Relaxed surfaces of Fe3AsO7 (R3m)

Miller indices refer to the conventional cell with roughly a = 8.2 Å, c = 7.1 Å. A slab's termination, or an adsorbate's site, needn't be the most stable one. Unless it was free, the lattice is the bulk crystal's, which may come from another functional.

A (11-20) slab (4 As, 12 Fe and 28 O atoms), relaxed in r2SCAN with the first 32 atoms held:
44
Lattice="6.5982 0 0 3.2409 9.8971 0 0 0 23.186" pbc="T T F"
As 3.333 0.034 8.315
O 6.973 1.148 8.315
O 7.036 3.759 8.315
O 3.081 4.129 8.315
Fe 4.977 4.239 8.315
As 1.654 4.983 8.315
O 5.294 6.096 8.315
O 5.357 8.707 8.315
O 8.001 9.078 8.315
Fe 3.298 9.188 8.315
O 3.043 0.887 9.713
O 7.963 5.836 9.713
Fe 6.89 2.337 9.873
O 5.062 3.047 9.871
Fe 5.212 7.285 9.873
O 3.384 7.996 9.871
Fe 3.591 2.337 10.81
O 1.763 3.047 10.812
Fe 8.511 7.285 10.81
O 6.683 7.996 10.812
O 6.342 0.887 10.97
O 4.664 5.836 10.97
As 0.034 0.034 12.368
O 3.674 1.148 12.368
O 3.737 3.759 12.368
O 6.38 4.129 12.368
Fe 1.677 4.239 12.368
As 4.953 4.983 12.368
O 8.594 6.096 12.368
O 8.656 8.707 12.368
O 4.702 9.078 12.368
Fe 6.597 9.188 12.368
O 6.503 7.775 5.894
O 3.351 8.081 6.631
Fe 8.115 7.761 6.655
O 3.309 0.896 6.942
O 8.163 5.905 6.92
Fe 5.084 7.393 6.871
O 4.93 5.84 13.743
O 6.547 0.957 13.762
Fe 3.462 2.446 13.812
Fe 6.494 2.813 14.028
O 1.731 3.133 14.053
O 4.882 2.825 14.79

A (11-20) slab with OH added as an adsorbate (4 As, 12 Fe, 1 H and 29 O atoms, net moment 1 μB), relaxed in r2SCAN with the first 16 atoms held:
46
Lattice="6.5982 0 0 3.2409 9.8971 0 0 0 23.186" pbc="T T F"
O 6.503 7.775 5.895
O 3.351 8.081 6.632
Fe 8.115 7.761 6.657
O 3.309 0.896 6.943
O 8.163 5.905 6.922
Fe 5.084 7.393 6.873
As 3.333 0.034 8.317
O 6.973 1.148 8.317
O 7.036 3.759 8.317
O 3.081 4.129 8.317
Fe 4.977 4.239 8.317
As 1.654 4.983 8.317
O 5.294 6.096 8.317
O 5.357 8.707 8.317
O 8.001 9.078 8.317
Fe 3.298 9.188 8.317
O 7.986 5.95 9.621
Fe 6.909 2.29 9.703
O 5.009 3.013 9.724
O 3.199 0.677 9.913
O 3.391 7.959 9.88
Fe 5.142 7.186 9.957
O 1.775 3.088 10.688
O 6.643 7.931 10.725
Fe 3.573 2.481 10.755
Fe 8.505 7.3 10.936
O 5.016 5.613 10.968
O 6.298 1.147 11.082
Fe 6.512 9.495 11.735
Fe 1.619 4.287 12.224
O 8.563 6.016 12.19
O 8.484 8.909 12.235
O 4.686 9.188 12.22
As 6.566 0.112 12.37
O 3.563 1.301 12.385
O 3.712 3.857 12.363
As 4.97 5.098 12.575
O 6.317 3.994 12.759
O 6.482 0.924 13.827
Fe 3.461 2.495 13.79
O 4.768 6.125 13.792
O 1.707 3.108 13.887
Fe 6.586 2.787 14.396
O 4.897 2.869 14.797
O 7.096 2.732 16.1
H 6.304 2.655 16.65

A (11-20) slab with OH added as an adsorbate (4 As, 12 Fe, 1 H and 29 O atoms, net moment 1 μB), relaxed in r2SCAN with the first 16 atoms held:
46
Lattice="6.5982 0 0 3.2409 9.8971 0 0 0 23.186" pbc="T T F"
O 6.503 7.775 5.895
O 3.351 8.081 6.632
Fe 8.115 7.761 6.657
O 3.309 0.896 6.943
O 8.163 5.905 6.922
Fe 5.084 7.393 6.873
As 3.333 0.034 8.317
O 6.973 1.148 8.317
O 7.036 3.759 8.317
O 3.081 4.129 8.317
Fe 4.977 4.239 8.317
As 1.654 4.983 8.317
O 5.294 6.096 8.317
O 5.357 8.707 8.317
O 8.001 9.078 8.317
Fe 3.298 9.188 8.317
O 7.988 5.964 9.61
Fe 6.911 2.291 9.704
O 5.016 3.015 9.729
O 3.195 0.678 9.909
O 3.395 7.977 9.894
Fe 5.143 7.189 9.955
Fe 3.566 2.498 10.744
O 1.774 3.107 10.675
O 6.644 7.928 10.735
Fe 8.511 7.29 10.944
O 4.946 5.639 10.975
O 6.352 1.165 11.122
Fe 6.526 9.494 11.733
Fe 1.587 4.27 12.241
O 8.537 6 12.192
O 8.506 8.907 12.247
O 3.619 1.3 12.336
O 4.712 9.209 12.295
As 6.58 0.112 12.396
O 3.686 3.862 12.384
As 4.947 5.111 12.581
O 6.292 4.018 12.73
Fe 3.451 2.464 13.761
O 1.661 2.92 13.802
O 4.731 6.124 13.808
O 6.437 0.908 13.874
Fe 6.551 2.722 14.405
O 4.857 2.749 14.82
O 6.965 3.699 15.829
H 6.145 3.922 16.291

A (11-20) slab with O added as an adsorbate (4 As, 12 Fe and 29 O atoms), relaxed in r2SCAN with the first 16 atoms held:
45
Lattice="6.5982 0 0 3.2409 9.8971 0 0 0 23.186" pbc="T T F"
O 6.503 7.775 5.895
O 3.351 8.081 6.632
Fe 8.115 7.761 6.657
O 3.309 0.896 6.943
O 8.163 5.905 6.922
Fe 5.084 7.393 6.873
As 3.333 0.034 8.317
O 6.973 1.148 8.317
O 7.036 3.759 8.317
O 3.081 4.129 8.317
Fe 4.977 4.239 8.317
As 1.654 4.983 8.317
O 5.294 6.096 8.317
O 5.357 8.707 8.317
O 8.001 9.078 8.317
Fe 3.298 9.188 8.317
O 7.976 5.93 9.634
Fe 6.921 2.295 9.706
O 5.016 2.999 9.727
O 3.208 0.669 9.917
Fe 5.136 7.209 9.944
O 3.373 7.98 9.866
O 1.803 3.089 10.693
O 6.645 7.911 10.726
Fe 3.591 2.472 10.793
O 4.867 5.627 10.898
Fe 8.504 7.286 10.913
O 6.339 1.173 11.142
Fe 6.526 9.494 11.732
Fe 1.687 4.312 12.228
O 2.027 6.036 12.2
O 8.483 8.885 12.217
O 4.693 9.092 12.184
As 6.593 0.028 12.334
O 3.523 1.297 12.404
O 3.738 3.831 12.411
O 6.328 3.99 12.537
As 4.968 5.098 12.496
O 4.915 6.114 13.736
O 6.543 0.823 13.822
Fe 3.397 2.462 13.895
Fe 6.577 2.673 14.015
O 1.714 3.231 13.983
O 5.012 3.101 14.971
O 4.277 1.957 15.441

A (11-20) slab with O added as an adsorbate (4 As, 12 Fe and 29 O atoms, net moment 2 μB), relaxed in r2SCAN with the first 16 atoms held:
45
Lattice="6.5982 0 0 3.2409 9.8971 0 0 0 23.186" pbc="T T F"
O 6.503 7.775 5.895
O 3.351 8.081 6.632
Fe 8.115 7.761 6.657
O 3.309 0.896 6.943
O 8.163 5.905 6.922
Fe 5.084 7.393 6.873
As 3.333 0.034 8.317
O 6.973 1.148 8.317
O 7.036 3.759 8.317
O 3.081 4.129 8.317
Fe 4.977 4.239 8.317
As 1.654 4.983 8.317
O 5.294 6.096 8.317
O 5.357 8.707 8.317
O 8.001 9.078 8.317
Fe 3.298 9.188 8.317
O 7.99 5.95 9.621
Fe 6.908 2.291 9.703
O 5.008 3.012 9.723
O 3.197 0.678 9.912
O 3.392 7.961 9.882
Fe 5.144 7.186 9.957
Fe 3.567 2.486 10.75
O 1.77 3.092 10.688
O 6.644 7.935 10.724
Fe 8.505 7.303 10.935
O 5.024 5.614 10.968
O 6.304 1.148 11.086
Fe 6.515 9.497 11.735
Fe 1.61 4.293 12.227
O 8.556 6.021 12.191
O 8.486 8.911 12.237
O 4.689 9.188 12.226
As 6.568 0.111 12.373
O 3.567 1.306 12.377
O 3.708 3.863 12.357
As 4.973 5.098 12.575
O 6.318 3.993 12.762
O 6.483 0.923 13.83
Fe 3.469 2.502 13.78
O 4.766 6.127 13.789
O 1.708 3.1 13.883
Fe 6.586 2.774 14.416
O 4.892 2.871 14.785
O 7.118 2.782 16.042

A (11-20) slab with O added as an adsorbate (4 As, 12 Fe and 29 O atoms), relaxed in r2SCAN with the first 16 atoms held:
45
Lattice="6.5982 0 0 3.2409 9.8971 0 0 0 23.186" pbc="T T F"
O 6.503 7.775 5.895
O 3.351 8.081 6.632
Fe 8.115 7.761 6.657
O 3.309 0.896 6.943
O 8.163 5.905 6.922
Fe 5.084 7.393 6.873
As 3.333 0.034 8.317
O 6.973 1.148 8.317
O 7.036 3.759 8.317
O 3.081 4.129 8.317
Fe 4.977 4.239 8.317
As 1.654 4.983 8.317
O 5.294 6.096 8.317
O 5.357 8.707 8.317
O 8.001 9.078 8.317
Fe 3.298 9.188 8.317
O 7.984 5.948 9.621
Fe 6.91 2.291 9.705
O 5.01 3.002 9.719
O 3.203 0.67 9.917
O 3.385 7.965 9.875
Fe 5.138 7.187 9.954
O 1.778 3.088 10.692
O 6.648 7.911 10.729
Fe 3.571 2.487 10.754
O 4.925 5.611 10.931
Fe 8.514 7.285 10.936
O 6.313 1.145 11.096
Fe 6.529 9.479 11.725
Fe 1.607 4.28 12.249
O 8.557 6.004 12.192
O 8.499 8.899 12.24
O 4.702 9.156 12.2
As 6.591 0.087 12.358
O 3.573 1.287 12.376
O 3.7 3.847 12.385
As 4.972 5.097 12.544
O 6.307 3.991 12.662
O 4.781 6.138 13.749
O 6.562 0.889 13.829
Fe 3.434 2.462 13.775
O 1.696 3.039 13.917
Fe 6.551 2.702 14.371
O 4.853 2.677 14.794
O 6.786 3.78 15.673

A (11-20) slab with O2H added as an adsorbate (4 As, 12 Fe, 1 H and 30 O atoms, net moment 1 μB), relaxed in r2SCAN with the first 16 atoms held:
47
Lattice="6.5982 0 0 3.2409 9.8971 0 0 0 23.186" pbc="T T F"
O 6.503 7.775 5.895
O 3.351 8.081 6.632
Fe 8.115 7.761 6.657
O 3.309 0.896 6.943
O 8.163 5.905 6.922
Fe 5.084 7.393 6.873
As 3.333 0.034 8.317
O 6.973 1.148 8.317
O 7.036 3.759 8.317
O 3.081 4.129 8.317
Fe 4.977 4.239 8.317
As 1.654 4.983 8.317
O 5.294 6.096 8.317
O 5.357 8.707 8.317
O 8.001 9.078 8.317
Fe 3.298 9.188 8.317
O 7.99 5.938 9.63
Fe 6.908 2.291 9.702
O 5.009 3.015 9.728
O 3.202 0.677 9.914
O 3.388 7.961 9.875
Fe 5.144 7.193 9.957
O 1.775 3.084 10.686
O 6.653 7.934 10.716
Fe 3.572 2.482 10.76
Fe 8.508 7.299 10.934
O 4.998 5.63 10.972
O 6.3 1.144 11.084
Fe 6.524 9.498 11.732
Fe 1.615 4.299 12.217
O 8.559 6.027 12.201
O 8.489 8.907 12.24
O 4.693 9.159 12.192
As 6.582 0.095 12.356
O 3.551 1.304 12.394
O 3.706 3.857 12.356
As 4.972 5.087 12.57
O 6.313 3.975 12.715
O 6.543 0.902 13.821
Fe 3.453 2.51 13.8
O 4.788 6.092 13.808
O 1.705 3.175 13.906
Fe 6.589 2.747 14.364
O 4.888 2.878 14.79
O 7.006 2.638 16.156
O 1.745 2.402 16.455
H 2.073 3.286 16.691

A (11-20) slab with O2H added as an adsorbate (4 As, 12 Fe, 1 H and 30 O atoms, net moment 1 μB), relaxed in r2SCAN with the first 16 atoms held:
47
Lattice="6.5982 0 0 3.2409 9.8971 0 0 0 23.186" pbc="T T F"
O 6.503 7.775 5.895
O 3.351 8.081 6.632
Fe 8.115 7.761 6.657
O 3.309 0.896 6.943
O 8.163 5.905 6.922
Fe 5.084 7.393 6.873
As 3.333 0.034 8.317
O 6.973 1.148 8.317
O 7.036 3.759 8.317
O 3.081 4.129 8.317
Fe 4.977 4.239 8.317
As 1.654 4.983 8.317
O 5.294 6.096 8.317
O 5.357 8.707 8.317
O 8.001 9.078 8.317
Fe 3.298 9.188 8.317
O 7.995 5.949 9.625
Fe 6.91 2.287 9.711
O 5.016 3.031 9.744
O 3.197 0.671 9.909
Fe 5.149 7.217 9.942
O 3.39 7.979 9.884
Fe 3.564 2.475 10.743
O 1.779 3.092 10.682
O 6.663 7.923 10.724
Fe 8.522 7.287 10.95
O 4.876 5.707 11.008
O 6.352 1.118 11.094
Fe 6.536 9.48 11.744
Fe 1.616 4.27 12.248
O 8.547 6.006 12.214
O 3.593 1.289 12.341
O 8.512 8.898 12.267
O 4.715 9.16 12.268
As 6.599 0.099 12.397
O 3.689 3.845 12.374
As 4.958 5.051 12.545
O 6.289 3.953 12.597
Fe 3.426 2.442 13.782
O 6.532 0.924 13.853
O 1.694 3.04 13.884
O 4.833 5.989 13.866
Fe 6.517 2.787 14.362
O 4.825 2.707 14.825
H 5.336 5.388 15.278
O 6.786 4.243 15.468
O 5.725 4.855 16.051

A (11-20) slab with O added as an adsorbate (4 As, 12 Fe and 29 O atoms, net moment 2 μB), relaxed in r2SCAN with the first 16 atoms held:
45
Lattice="6.5982 0 0 3.2409 9.8971 0 0 0 23.186" pbc="T T F"
O 6.503 7.775 5.895
O 3.351 8.081 6.632
Fe 8.115 7.761 6.657
O 3.309 0.896 6.943
O 8.163 5.905 6.922
Fe 5.084 7.393 6.873
As 3.333 0.034 8.317
O 6.973 1.148 8.317
O 7.036 3.759 8.317
O 3.081 4.129 8.317
Fe 4.977 4.239 8.317
As 1.654 4.983 8.317
O 5.294 6.096 8.317
O 5.357 8.707 8.317
O 8.001 9.078 8.317
Fe 3.298 9.188 8.317
O 7.972 5.93 9.632
Fe 6.914 2.293 9.702
O 5.017 2.997 9.717
O 3.216 0.666 9.926
O 3.376 7.978 9.869
Fe 5.131 7.194 9.952
O 1.784 3.088 10.669
O 6.639 7.907 10.732
Fe 3.578 2.501 10.769
O 4.816 5.628 10.91
Fe 8.506 7.277 10.916
O 6.364 1.158 11.138
Fe 6.544 9.486 11.733
Fe 1.666 4.308 12.212
O 1.993 6.035 12.207
O 8.494 8.876 12.207
O 4.718 9.105 12.192
As 0.007 0.018 12.333
O 3.623 1.331 12.373
O 3.662 3.809 12.379
O 6.292 3.971 12.487
As 4.901 5.054 12.502
O 6.535 0.806 13.821
O 4.879 6.061 13.751
Fe 3.312 2.287 13.93
Fe 6.47 2.659 13.939
O 1.67 3.19 13.905
O 4.765 2.889 14.592
O 2.814 1.088 14.826

A (11-20) slab (4 As, 12 Fe and 28 O atoms), relaxed in r2SCAN with the first 16 atoms held:
44
Lattice="6.5982 0 0 3.2409 9.8971 0 0 0 23.186" pbc="T T F"
O 6.503 7.775 5.895
O 3.351 8.081 6.632
Fe 8.115 7.761 6.657
O 3.309 0.896 6.943
O 8.163 5.905 6.922
Fe 5.084 7.393 6.873
As 3.333 0.034 8.317
O 6.973 1.148 8.317
O 7.036 3.759 8.317
O 3.081 4.129 8.317
Fe 4.977 4.239 8.317
As 1.654 4.983 8.317
O 5.294 6.096 8.317
O 5.357 8.707 8.317
O 8.001 9.078 8.317
Fe 3.298 9.188 8.317
O 7.981 5.926 9.636
Fe 6.915 2.293 9.708
O 5.012 3.002 9.729
O 3.209 0.672 9.917
Fe 5.143 7.219 9.946
O 3.373 7.97 9.859
O 1.789 3.088 10.697
O 6.665 7.923 10.707
Fe 3.576 2.473 10.779
O 4.899 5.639 10.91
Fe 8.509 7.279 10.918
O 6.345 1.155 11.134
Fe 6.554 9.499 11.728
O 4.718 9.07 12.136
Fe 1.659 4.303 12.248
O 1.987 6.031 12.21
O 8.504 8.881 12.221
As 0.028 0.018 12.328
O 3.535 1.305 12.408
O 3.713 3.863 12.375
O 6.316 3.972 12.549
As 4.977 5.101 12.505
O 6.636 0.788 13.821
Fe 3.435 2.536 13.85
O 4.901 6.106 13.753
O 1.707 3.195 14.007
Fe 6.516 2.657 14.055
O 4.9 2.808 14.803
